Relaxed structures: amorphous SiO2/HfO2 with an oxide layer of 75% Mo and 25% Ac

Each slab has the added oxide between SiO2 below and HfO2 above. Learned potentials melted, quenched and relaxed it. DFT then relaxed only its middle, for up to 12 steps.

A slab (Ac2Hf24Mo6O117Si24), relaxed in r2SCAN:
173
Lattice="10.5 0 0 0 10.5 0 0 0 31" pbc="T T F"
O 3.003 5.303 5.476
O 2.218 7.992 5.509
O 0.328 6.162 5.709
O 0.389 10.054 5.746
O 3.007 0.001 6.039
O 3.948 2.685 6.03
Si 1.937 6.441 6.014
O 8.006 0.011 6.167
O 9.13 8.247 6.235
Si 4.059 4.326 6.322
O 5.602 4.932 6.256
Si 1.809 9.397 6.271
O 8.254 5.712 6.474
Si 9.46 9.825 6.53
Si 9.542 6.713 6.587
Si 3.913 1.186 6.748
O 5.473 0.71 6.904
Si 6.841 5.403 7.253
Si 6.946 0.243 7.41
O 2.064 6.485 7.639
O 3.537 4.511 7.803
O 1.465 8.93 7.834
O 9.767 10.467 8.02
O 6.519 6.773 8.077
O 10.076 6.903 8.114
O 3.166 1.264 8.194
O 7.048 4.171 8.309
O 6.835 9.361 8.28
O 7.665 1.368 8.361
Si 1.074 7.456 8.474
Si 9.141 1.09 9.036
Si 6.793 7.977 9.136
O 10.055 2.446 9.272
Si 3.752 4.401 9.46
Si 3.006 1.49 9.767
O 2.908 3.098 9.949
Si 6.823 3.862 9.863
O 5.303 4.438 9.965
O 1.217 7.29 10.046
O 5.445 7.981 10.041
O 8.026 7.776 10.12
O 1.777 0.597 10.384
Si 9.757 3.626 10.405
O 8.302 4.385 10.363
O 0.373 4.788 10.425
O 8.965 0.509 10.533
O 3.231 5.567 10.52
O 4.353 1.014 10.56
O 6.688 2.506 10.765
O 3.165 8.929 10.867
Si 0.599 6.251 11.122
Si 4.598 8.367 11.324
Si 2.073 9.965 11.558
O 9.773 6.847 11.716
Si 8.317 7.514 11.709
O 9.757 2.77 11.777
Si 9.277 1.221 11.967
Si 4.466 0.556 12.112
O 7.297 6.326 12.229
O 1.022 8.959 12.225
O 5.286 9.608 12.176
Si 6.669 2.367 12.39
Mo 3.396 5.605 12.438
O 1.607 6.059 12.42
O 4.515 7.095 12.367
O 4.007 4.063 12.593
O 8.191 8.822 12.607
O 2.973 0.302 12.665
O 10.428 0.531 12.772
O 7.862 1.343 12.799
O 5.353 1.591 12.959
O 6.77 3.821 13.054
Si 7.51 5.223 13.391
O 1.349 3.796 13.519
O 9.1 4.854 13.507
Mo 10.457 9.357 13.86
O 10.049 7.684 14.252
Mo 10.436 3.948 14.416
O 3.628 5.665 14.628
Ac 6.809 9.469 14.567
O 6.933 5.793 14.762
O 9.119 10.269 14.831
O 9.951 2.27 14.964
O 4.18 9.453 15.005
O 1.206 9.588 14.989
O 7.102 1.264 15.71
O 0.247 5.012 15.729
O 7.918 7.926 16.09
Mo 8.771 1.34 16.204
Si 7.135 6.513 16.225
Mo 3.898 5.765 16.401
O 5.572 6.947 16.586
O 2.973 7.575 16.639
Mo 3.73 9.248 16.677
Ac 10.424 7.426 16.751
O 8.241 5.589 17.007
O 4.991 4.59 17.064
O 2.418 5.149 17.131
O 2.398 10.299 17.081
O 8.848 2.695 17.329
O 5.349 9.876 17.283
O 9.08 10.447 17.307
Hf 8.655 4.383 18.706
O 6.896 3.346 18.871
O 0.318 6.298 18.873
O 0.272 8.944 18.912
O 0.176 3.774 18.999
O 3.788 6.155 19.024
O 3.643 8.887 18.968
O 3.601 3.632 19.123
O 7.199 0.546 19.221
O 3.709 0.895 19.216
O 0.298 0.988 19.197
O 7.162 5.835 19.233
Hf 1.912 4.837 19.302
Hf 5.356 4.704 19.36
Hf 1.963 10.162 19.433
Hf 5.337 10.182 19.382
Hf 9.139 10.289 19.357
O 8.694 8.541 20.23
O 5.671 8.52 20.432
Hf 0.18 7.455 20.506
Hf 3.717 7.469 20.52
Hf 7.111 2.163 20.593
Hf 0.143 2.41 20.624
O 8.785 3.362 20.572
Hf 3.623 2.297 20.675
Hf 7.252 7.167 20.684
O 1.944 8.634 20.798
O 1.877 3.448 20.881
O 5.426 3.368 20.898
O 1.937 6.125 20.955
O 5.42 0.846 21.107
O 1.965 0.885 21.106
O 8.983 0.877 21.082
O 5.371 6.072 21.074
O 9.047 6.186 21.112
O 0.19 2.033 22.747
O 7.189 2.032 22.747
O 0.199 7.279 22.731
O 3.692 7.279 22.734
O 7.196 7.282 22.733
O 3.692 2.031 22.75
O 3.695 4.749 22.933
O 0.194 4.752 22.931
O 7.194 4.752 22.925
O 0.195 10.005 22.935
O 3.693 10.004 22.938
O 7.192 10.006 22.941
Hf 1.944 0.62 23.229
Hf 5.443 0.621 23.233
Hf 8.944 0.621 23.23
Hf 1.945 5.867 23.213
Hf 5.444 5.868 23.212
Hf 8.944 5.87 23.212
Hf 0.192 3.285 24.329
Hf 3.694 3.284 24.332
Hf 7.193 3.288 24.327
Hf 0.196 8.528 24.319
Hf 3.693 8.528 24.321
Hf 7.194 8.53 24.323
O 1.939 1.986 24.704
O 5.445 1.989 24.707
O 8.941 1.991 24.703
O 1.944 4.429 24.747
O 5.445 4.433 24.747
O 8.941 4.435 24.745
O 1.944 7.23 24.689
O 5.447 7.236 24.685
O 8.946 7.237 24.685
O 1.944 9.673 24.751
O 5.44 9.676 24.756
O 8.947 9.677 24.751

A slab (Ac2Hf24Mo6O117Si24), relaxed in r2SCAN:
173
Lattice="10.5 0 0 0 10.5 0 0 0 30" pbc="T T F"
O 0.218 3.483 5.05
O 7.656 1.917 5.123
O 2.867 2.865 5.088
O 5.545 3.432 5.055
O 0.972 0.906 5.186
O 0.403 8.743 5.243
O 8.999 10.304 5.243
O 10.279 6.094 5.361
O 8.203 4.44 5.459
Si 1.363 2.436 5.577
Si 7.058 3.302 5.671
Si 9.795 4.607 5.81
O 2.228 7.192 5.773
Si 0.024 10.211 5.765
Si 4.264 2.882 5.934
Si 7.805 0.562 5.988
Si 0.621 7.326 5.984
O 6.435 10.212 5.984
O 4.045 9.175 6.233
O 4.459 1.349 6.463
Si 3.308 7.849 6.782
Si 5.028 10.358 6.766
O 4.31 6.599 7.072
O 1.403 2.57 7.198
O 6.815 3.069 7.242
O 4.238 3.925 7.192
O 10.083 4.404 7.422
O 0.079 10.281 7.402
O 8.265 0.832 7.533
O 2.075 5.135 7.603
O 0.199 7.421 7.568
Si 3.682 5.298 7.825
Si 1.043 3.939 7.998
O 2.537 8.238 8.171
O 5.268 10.115 8.346
Si 9.358 0.05 8.454
Si 6.749 3.229 8.824
Si 1.148 7.734 8.841
O 8.619 9.182 8.895
O 6.661 4.812 9.14
O 5.501 2.427 9.448
O 3.982 5.609 9.389
O 0.743 3.653 9.538
O 8.017 2.672 9.671
O 9.971 0.803 9.762
O 1.313 6.427 9.798
O 0.63 8.83 9.917
Si 5.166 9.677 9.893
O 3.112 2.923 10.031
O 7.777 6.97 9.969
O 4.505 8.204 10.04
Si 7.956 8.555 10.225
Si 4.385 2.048 10.538
Si 7.082 5.612 10.483
O 6.64 9.449 10.543
O 4.355 0.406 10.612
Si 4.384 6.672 10.559
Si 1.735 3.359 10.77
Si 10.47 1.131 11.281
Si 8.095 2.942 11.271
O 5.734 6.101 11.254
O 7.965 4.586 11.417
Si 1.674 6.284 11.382
O 1.326 1.984 11.502
O 8.96 8.631 11.483
Si 0.069 8.743 11.459
O 1.605 4.683 11.72
O 3.211 6.692 11.666
O 9.386 2.192 11.883
O 6.884 2.221 12.046
O 4.469 2.611 12.069
O 0.747 7.413 12.136
O 0.311 10.238 12.069
Mo 5.679 2.474 13.512
O 4.8 1.26 14.342
O 5.445 4.016 14.288
O 7.432 2.132 14.526
O 9.181 4.328 14.631
O 7.7 8.211 14.731
O 10.448 8.43 15.054
O 10.309 1.771 15.188
O 2.454 5.051 15.201
Mo 8.89 2.822 15.333
Ac 1.982 1.652 16.346
Mo 7.495 8.323 16.387
O 6.499 10.07 16.376
O 5.732 2.34 16.607
Ac 5.451 4.936 16.691
O 6.124 7.293 16.749
Mo 0.051 8.475 16.722
Mo 1.947 5.206 16.814
O 0.816 3.825 16.975
O 0.921 6.786 17.002
O 1.152 9.821 17.006
O 8.427 3.115 17.077
O 8.818 7.147 17.087
O 8.951 9.645 17.078
O 3.96 0.131 17.262
Mo 5.667 0.81 17.349
O 3.368 3.542 17.26
O 3.51 6.294 17.326
O 7.059 0.902 18.625
O 7.407 5.067 18.815
O 2.151 1.502 18.895
O 2.179 5.018 19.038
O 10.058 8.441 19.036
O 7.47 8.466 18.976
O 4.739 1.539 19.088
O 9.746 1.487 19.054
Hf 8.779 3.391 19.09
O 4.762 4.913 19.122
O 9.937 5.038 19.076
O 2.274 8.478 19.078
O 4.737 8.531 19.123
Hf 8.724 10.128 19.242
Hf 8.669 6.73 19.26
Hf 3.444 6.796 19.345
Hf 3.378 3.267 19.356
Hf 3.375 10.173 19.357
O 7.247 3.097 20.417
Hf 0.741 1.502 20.514
Hf 6.139 4.948 20.549
Hf 6.102 1.409 20.611
Hf 0.807 5.005 20.588
Hf 0.869 8.469 20.592
Hf 6.125 8.46 20.56
O 1.932 3.216 20.786
O 1.981 6.721 20.84
O 7.252 6.697 20.762
O 7.281 10.231 20.803
O 1.935 10.293 20.788
O 4.727 3.203 21.029
O 9.922 3.257 20.956
O 4.739 6.704 20.994
O 9.932 6.754 20.99
O 9.939 10.199 20.961
O 4.68 10.268 20.997
O 0.589 1.478 22.675
O 5.838 1.477 22.673
O 0.59 4.979 22.676
O 5.84 4.979 22.676
O 0.59 8.478 22.675
O 5.84 8.477 22.676
O 3.311 1.476 22.87
O 8.562 1.476 22.869
O 3.311 4.974 22.87
O 8.562 4.975 22.871
O 3.312 8.473 22.871
O 8.561 8.475 22.871
Hf 4.425 3.224 23.158
Hf 9.677 3.224 23.159
Hf 4.426 6.725 23.16
Hf 9.676 6.726 23.159
Hf 4.425 10.225 23.158
Hf 9.675 10.225 23.158
Hf 1.839 1.474 24.259
Hf 7.088 1.474 24.259
Hf 1.839 4.973 24.261
Hf 7.09 4.973 24.26
Hf 1.84 8.472 24.26
Hf 7.089 8.473 24.259
O 0.543 3.227 24.633
O 5.794 3.227 24.631
O 0.543 6.729 24.635
O 5.793 6.728 24.634
O 0.544 10.227 24.632
O 5.793 10.229 24.631
O 2.985 3.224 24.684
O 8.235 3.223 24.683
O 2.984 6.721 24.683
O 8.234 6.723 24.683
O 2.985 10.223 24.681
O 8.235 10.223 24.681

A slab (Ac2Hf24Mo6O117Si24), relaxed in r2SCAN:
173
Lattice="10.5 0 0 0 10.5 0 0 0 31" pbc="T T F"
O 1.528 5.65 5.485
O 10.086 7.745 5.584
O 4.692 8.739 5.625
O 2.846 0.21 5.733
O 2.357 2.89 5.686
O 7.409 8.107 5.672
O 0.362 1.265 5.76
O 3.949 4.829 6.11
O 2.122 8.178 6.104
Si 1.901 1.433 6.248
Si 2.369 4.428 6.239
Si 0.961 7.053 6.166
O 8.904 10.155 6.154
Si 8.849 8.543 6.305
Si 3.306 9.261 6.332
O 8.444 2.309 6.385
O 6.804 4.389 6.398
Si 5.981 8.136 6.436
Si 9.491 1.085 6.605
Si 5.364 5.053 6.879
O 5.612 6.641 6.919
Si 8.04 3.655 7.209
O 9.398 4.539 7.461
O 1.598 4.3 7.695
O 0.579 6.617 7.683
O 6.166 9.104 7.744
O 1.927 1.31 7.881
O 8.875 8.168 7.879
O 3.611 9.394 7.931
O 9.86 1.13 8.193
Si 0.256 5.11 8.199
O 5.057 4.369 8.31
O 7.438 3.297 8.686
Si 4.966 9.235 8.822
Si 0.757 1.27 8.997
Si 6.081 3.727 9.409
Si 8.838 8.096 9.5
O 4.826 0.052 9.8
O 0.219 5.16 9.778
O 4.916 7.942 9.792
O 1.044 0.04 10.009
O 0.67 2.545 9.969
O 8.167 6.69 9.991
O 10.362 8.096 10.03
O 5.556 2.453 10.178
O 8.016 9.28 10.258
O 6.533 4.783 10.523
O 2.409 7.486 10.472
Si 4.516 1.367 10.706
O 3.117 2.21 10.674
Si 3.915 7.616 11.023
Si 7.766 5.614 11.112
Si 0.966 7.776 11.154
Si 1.651 2.544 11.281
Si 0.141 5.042 11.383
Si 0.637 0.015 11.602
O 9.049 4.783 11.668
O 4.385 6.217 11.691
O 9.57 0.195 11.801
Si 8.274 9.731 11.838
O 1.234 3.969 11.94
O 0.526 6.479 12.006
O 1.112 9.064 12.134
O 4.006 8.759 12.168
O 4.71 1.041 12.284
O 1.321 1.314 12.285
O 7.141 0.28 12.353
O 6.994 6.154 12.473
Si 5.423 5.826 12.845
O 8.421 8.469 12.785
O 5.282 4.202 13.054
Si 5.874 0.517 13.284
O 2.777 7.34 14.116
Mo 3.73 8.871 14.056
O 5.514 9.682 14.123
O 3.225 2.781 14.187
O 5.254 6.622 14.24
O 2.683 10.151 14.278
O 5.986 1.741 14.416
Mo 4.806 3.2 14.53
O 10.136 5.662 14.668
Ac 7.901 7.213 14.696
O 8.363 9.478 15.546
O 4.867 4.561 15.652
O 8.491 3.213 15.807
Hf 3.518 6.343 15.793
O 2.244 4.654 15.95
O 4.173 8.437 15.959
Mo 0.21 5.966 16.287
O 1.594 7.085 16.358
O 3.834 2.505 16.846
O 9.345 6.9 16.816
O 9.046 1.179 17.056
O 6.636 7.394 17.18
Mo 8.415 10.095 17.163
Mo 2.364 3.307 17.261
Mo 8.046 3.119 17.449
O 0.281 4.588 17.528
O 7.328 4.765 17.467
O 1.323 1.978 17.649
O 3.885 6.66 17.747
Hf 5.099 8.502 17.767
O 6.68 9.995 17.823
O 6.628 2.119 17.926
O 9.629 9.154 18.057
Hf 7.011 6.249 18.765
O 2.533 4.082 18.924
O 9.115 3.109 18.99
O 8.967 5.643 19.338
O 4.663 9.914 19.302
O 5.462 4.872 19.378
O 8.416 0.495 19.648
Hf 6.236 0.904 19.64
Hf 0.221 4.543 19.631
O 5.43 7.457 19.556
Hf 3.636 5.899 19.712
O 1.553 6.279 19.919
O 1.166 9.277 19.911
O 7.966 7.906 20
Hf 9.58 9.311 20.092
O 4.645 2.074 20.17
Ac 2.227 1.14 20.286
O 0.408 2.757 20.624
O 7.104 2.424 20.893
Hf 9.078 1.897 20.957
Hf 5.475 3.741 21.018
O 3.544 7.376 21.116
Hf 4.966 8.887 21.075
Hf 8.704 6.427 21.174
Hf 1.615 7.858 21.233
O 6.496 10.171 21.342
O 3.71 4.704 21.396
O 10.199 0.243 21.469
O 10.233 5.146 21.529
O 7 5.246 21.501
O 10.116 7.905 21.479
O 3.357 9.962 21.597
O 1.648 1.295 23.154
O 5.149 1.294 23.156
O 8.651 1.297 23.155
O 1.651 6.544 23.153
O 5.15 6.544 23.151
O 8.649 6.546 23.153
O 1.654 4.018 23.35
O 8.652 4.019 23.349
O 8.652 9.27 23.35
O 5.152 4.017 23.35
O 1.656 9.269 23.351
O 5.152 9.267 23.351
Hf 3.402 5.132 23.637
Hf 6.902 5.133 23.637
Hf 10.403 5.133 23.636
Hf 3.404 10.383 23.641
Hf 6.902 10.383 23.64
Hf 10.404 10.383 23.638
Hf 1.652 2.546 24.738
Hf 5.152 2.547 24.74
Hf 8.652 2.547 24.738
Hf 1.653 7.796 24.738
Hf 5.152 7.795 24.738
Hf 8.651 7.797 24.737
O 3.4 1.255 25.11
O 6.902 1.254 25.11
O 10.402 1.25 25.11
O 3.404 6.504 25.107
O 6.9 6.503 25.108
O 10.401 6.501 25.108
O 3.402 3.696 25.167
O 6.903 3.695 25.164
O 10.402 3.692 25.161
O 3.403 8.944 25.169
O 6.902 8.944 25.166
O 10.403 8.941 25.161

A slab (Ac2Hf24Mo6O117Si24), relaxed in r2SCAN:
173
Lattice="10.5 0 0 0 10.5 0 0 0 31" pbc="T T F"
O 2.196 9.582 5.361
O 3.457 1.497 5.5
O 4.907 9.695 5.52
O 2.229 6.995 5.646
O 3.56 4.339 5.744
O 10.252 8.343 5.877
Si 3.481 10.419 5.932
Si 1.383 8.343 6.08
O 7.583 8.795 6.131
Si 3.714 2.834 6.43
Si 2.72 5.62 6.41
O 10.402 2.577 6.641
Si 6.082 9.27 6.596
O 9.355 0.16 6.716
O 1.267 4.969 6.731
Si 9.071 9.065 6.787
O 5.261 2.635 6.951
O 6.335 0.138 7.412
Si 0.986 3.529 7.405
Si 9.438 1.567 7.497
O 2.467 2.821 7.527
O 5.471 8.047 7.46
O 7.912 2.169 7.65
O 3.37 10.364 7.572
O 3.667 6.087 7.657
O 1.453 8.596 7.686
Si 6.341 1.71 7.767
O 9.073 8.654 8.376
Si 4.519 7.212 8.469
Si 2.511 9.425 8.59
O 0.241 3.894 8.778
O 10.253 1.353 8.891
O 9.43 6.233 9.117
O 3.45 8.221 9.18
O 6.302 2.087 9.351
Si 9.033 7.812 9.708
O 1.904 10.325 9.725
O 4.369 3.908 9.795
Si 9.736 4.694 9.758
O 5.381 6.81 9.783
O 8.448 3.699 9.984
Si 9.817 0.267 10.227
Si 7.57 2.351 10.344
O 8.344 0.901 10.454
O 7.613 7.802 10.478
O 9.85 9.073 10.482
O 4.442 1.409 10.786
O 2.088 2.215 10.932
Si 6.049 7.805 10.9
O 5.342 9.292 11.037
Si 1.873 0.614 11.14
Mo 3.674 3.192 11.134
O 10.461 4.89 11.198
O 0.301 0.609 11.475
Si 4.584 0.078 11.708
O 2.587 4.655 11.658
O 7.02 2.577 11.844
O 2.982 10.35 12.081
Si 1.128 4.954 12.311
O 5.913 7.152 12.378
O 4.679 3.178 12.708
O 1.121 6.513 12.855
O 5.464 0.625 12.973
Si 5.965 2.181 12.992
O 8.94 7.375 13.338
O 0.932 3.935 13.541
Mo 0.012 7.574 13.915
O 10.43 1.505 14.038
O 8.959 3.716 14.091
O 0.431 9.356 14.057
Mo 5.865 6.743 14.194
O 6.593 2.529 14.428
O 6.814 5.171 14.374
Si 10.407 3.066 14.47
O 4.244 6.512 14.558
Si 7.537 3.789 14.836
Si 10.138 0.123 14.877
O 8.622 10.178 15.002
O 6.437 8.014 15.194
O 0.056 6.836 15.476
O 0.233 3.221 16.053
O 0.337 0.322 16.312
O 7.784 3.788 16.4
O 3.896 2.622 16.537
Ac 7.398 9.96 17.021
O 5.782 5.633 17.13
O 5.054 0.234 17.238
O 8.726 1.551 17.549
Hf 0.434 1.827 17.615
O 8.37 6.484 17.557
Mo 3.901 1.448 17.744
Ac 0.44 5.572 17.698
Si 7.918 2.948 17.776
O 2.271 0.739 17.877
O 1.719 3.377 18.263
Mo 6.777 6.405 18.255
O 1.965 7.314 18.297
O 6.124 8.11 18.292
O 6.413 2.796 18.354
O 9.051 3.776 18.636
O 9.028 9.053 18.748
O 4.044 2.099 19.56
O 0.263 1.695 19.754
O 6.81 5.259 19.784
O 10.346 6.933 19.835
Hf 2.479 8.29 19.828
O 4.249 7.264 20.036
O 3.976 9.812 19.993
O 6.97 10.326 19.95
O 3.959 4.559 20.123
Hf 5.694 3.349 20.217
Hf 2.31 3.387 20.194
O 0.556 4.494 20.235
O 0.657 9.367 20.24
O 7.61 7.629 20.294
Mo 9.421 8.424 20.314
Hf 5.75 8.67 20.404
O 7.561 2.633 20.619
Hf 9.461 3.14 20.574
O 2.143 7.046 21.424
Hf 0.57 0.478 21.517
O 2.222 1.801 21.474
Hf 3.903 0.584 21.579
Hf 7.36 0.836 21.587
Hf 4.028 5.956 21.606
O 5.5 1.872 21.663
Hf 0.469 5.92 21.672
Hf 7.438 6.084 21.701
O 9.162 9.681 21.785
O 9.399 1.637 21.928
O 5.782 4.596 22.027
O 9.159 4.567 22.019
O 9.291 7.111 22.003
O 5.762 7.173 21.961
O 2.267 4.572 22.082
O 2.283 9.842 22.118
O 5.686 9.854 22.098
O 0.481 0.436 23.711
O 3.978 0.435 23.71
O 7.48 0.436 23.712
O 0.481 5.688 23.728
O 3.98 5.687 23.73
O 7.483 5.689 23.729
O 0.483 3.165 23.919
O 3.985 3.162 23.919
O 7.484 3.165 23.921
O 0.481 8.41 23.911
O 3.982 8.411 23.913
O 7.482 8.41 23.912
Hf 2.234 4.279 24.215
Hf 5.733 4.279 24.216
Hf 9.233 4.281 24.215
Hf 2.232 9.527 24.195
Hf 5.733 9.527 24.195
Hf 9.233 9.526 24.195
Hf 0.483 1.69 25.298
Hf 3.983 1.689 25.298
Hf 7.484 1.69 25.299
Hf 0.482 6.946 25.308
Hf 3.982 6.947 25.309
Hf 7.482 6.947 25.309
O 2.233 0.402 25.663
O 5.731 0.401 25.662
O 9.235 0.399 25.663
O 2.234 2.84 25.735
O 5.735 2.839 25.737
O 9.233 2.839 25.737
O 2.23 5.655 25.684
O 5.732 5.655 25.683
O 9.231 5.655 25.684
O 2.231 8.096 25.728
O 5.732 8.097 25.73
O 9.232 8.096 25.73

A slab (Ac2Hf24Mo6O117Si24), relaxed in r2SCAN:
173
Lattice="10.5 0 0 0 10.5 0 0 0 31" pbc="T T F"
O 2.8 1.732 5.379
O 3.78 4.45 5.472
O 2.109 9.531 5.612
O 5.702 6.305 5.727
O 2.849 6.98 5.804
Si 4.111 5.93 6.123
Si 3.501 2.99 6.161
O 8.087 7.658 6.197
Si 2.239 0.499 6.31
O 0.204 7.961 6.51
Si 1.842 8.138 6.453
O 8.111 5.045 6.6
Si 7.133 6.383 6.599
O 0.777 1.049 6.736
O 4.866 2.257 6.651
O 9.102 10.183 6.715
O 8.94 2.442 7.024
Si 9.228 8.556 6.967
Si 9.775 1.052 7.324
O 2.535 3.349 7.426
O 3.264 0.193 7.591
Si 8.142 3.76 7.625
O 4.159 5.885 7.747
O 6.579 3.515 7.903
O 2.259 8.384 8.022
Si 5.511 2.351 8.126
O 6.653 6.576 8.142
O 4.837 8.443 8.155
Si 3.508 9.333 8.485
Si 5.133 6.892 8.59
O 8.918 8.432 8.557
O 6.283 1.079 8.771
O 9.939 0.973 8.944
Si 2.794 3.078 8.995
O 8.663 4.085 9.136
O 4.367 2.756 9.194
O 1.912 1.786 9.395
O 2.425 4.296 9.979
O 3.62 9.754 10.041
Si 0.528 1.363 10.09
O 4.888 6.593 10.144
Si 8.544 8.746 10.092
Si 6.912 0.952 10.265
O 7.981 10.255 10.297
Si 7.902 3.899 10.577
O 7.627 2.305 10.757
O 6.445 4.587 10.771
O 7.409 7.858 10.843
O 0.026 2.619 10.943
O 9.917 8.468 10.877
O 0.808 0.129 11.088
O 5.643 0.666 11.213
Si 5.345 5.617 11.367
Si 4.457 10.082 11.398
Si 2.611 4.202 11.593
O 8.941 4.473 11.69
Si 0.26 9.355 11.918
O 2.853 2.662 12.031
O 3.966 5.002 11.979
O 5.155 8.764 11.978
Si 10.304 3.704 12.116
O 1.164 4.634 12.232
Si 6.546 7.987 12.228
O 3.482 0.162 12.529
O 6.069 6.471 12.549
O 1.462 8.437 12.518
O 9.746 9.796 13.109
Si 2.927 1.519 13.163
O 7.342 8.737 13.445
O 10.009 2.915 13.488
O 1.48 1.176 13.768
O 10.357 6.66 14.197
Mo 1.345 7.473 14.162
O 3.907 2.095 14.335
Si 0.214 1.869 14.502
O 2.612 6.335 14.633
Mo 8.484 9.796 14.55
O 9.677 0.801 15.108
O 7.277 0.372 15.354
O 1.287 8.698 15.405
O 0.762 2.715 15.754
O 8.987 8.729 15.753
O 6.09 2.799 15.894
Mo 4.529 1.986 16.09
O 3.914 0.209 16.194
O 3.539 3.073 16.956
O 6.245 8.933 17.01
Hf 7.511 1.609 17.085
Ac 3.153 5.669 17.085
O 3.63 8.204 17.081
O 8.928 3.104 17.155
Mo 4.721 9.496 17.473
Mo 0.184 2.766 17.566
O 5.57 1.133 17.718
O 1.016 4.222 17.786
Ac 0.535 9.14 17.754
O 1.2 1.232 17.891
O 8.797 0.557 18.004
O 1.524 6.894 18.133
O 5.138 6.157 18.485
O 4.706 9.691 19.292
O 7.059 2.408 19.498
O 2.281 9.728 19.491
O 10.335 2.506 19.553
O 2.91 4.765 19.633
O 10.155 7.773 19.729
O 3.444 1.924 19.838
O 6.902 7.631 19.847
O 7.006 5.215 19.95
O 7.041 10.426 19.937
Hf 1.596 1.087 20.015
Hf 5.358 1.188 19.979
O 10.283 5.231 19.953
O 10.332 10.415 19.953
Hf 8.681 1.105 20.104
Hf 1.566 6.365 20.063
O 3.555 7.229 20.085
Mo 5.359 6.534 20.175
Hf 8.653 6.468 20.324
Hf 3.302 3.662 21.219
Hf 3.331 9.023 21.173
Hf 6.991 3.736 21.285
O 5.244 2.732 21.379
Hf 10.418 3.801 21.362
Hf 10.406 9.018 21.403
Hf 6.902 9.091 21.394
O 1.568 2.589 21.472
O 8.687 2.625 21.524
O 1.598 7.858 21.508
O 5.051 5.259 21.565
O 5.204 7.934 21.575
O 8.619 7.884 21.737
O 5.079 10.484 21.713
O 1.629 5.101 21.823
O 1.695 10.424 21.811
O 8.656 10.423 21.838
O 8.65 5.148 21.867
O 3.385 4.03 23.453
O 6.885 4.029 23.455
O 10.384 4.031 23.456
O 3.385 9.278 23.453
O 6.884 9.279 23.454
O 10.384 9.28 23.453
O 3.385 1.306 23.649
O 10.386 6.558 23.647
O 6.886 1.307 23.651
O 10.385 1.307 23.65
O 3.385 6.557 23.651
O 6.886 6.556 23.651
Hf 1.634 0.194 23.935
Hf 5.135 0.193 23.938
Hf 8.634 0.195 23.938
Hf 1.634 5.444 23.938
Hf 5.135 5.444 23.938
Hf 8.636 5.444 23.938
Hf 3.385 2.78 25.037
Hf 6.885 2.781 25.039
Hf 10.385 2.78 25.039
Hf 3.385 8.03 25.038
Hf 6.887 8.029 25.038
Hf 10.385 8.029 25.036
O 1.638 4.074 25.41
O 5.131 4.074 25.411
O 8.632 4.076 25.413
O 1.633 9.324 25.409
O 5.135 9.324 25.411
O 8.634 9.324 25.411
O 1.634 1.633 25.461
O 5.135 1.634 25.462
O 8.636 1.635 25.463
O 1.634 6.883 25.463
O 5.136 6.884 25.463
O 8.638 6.883 25.463
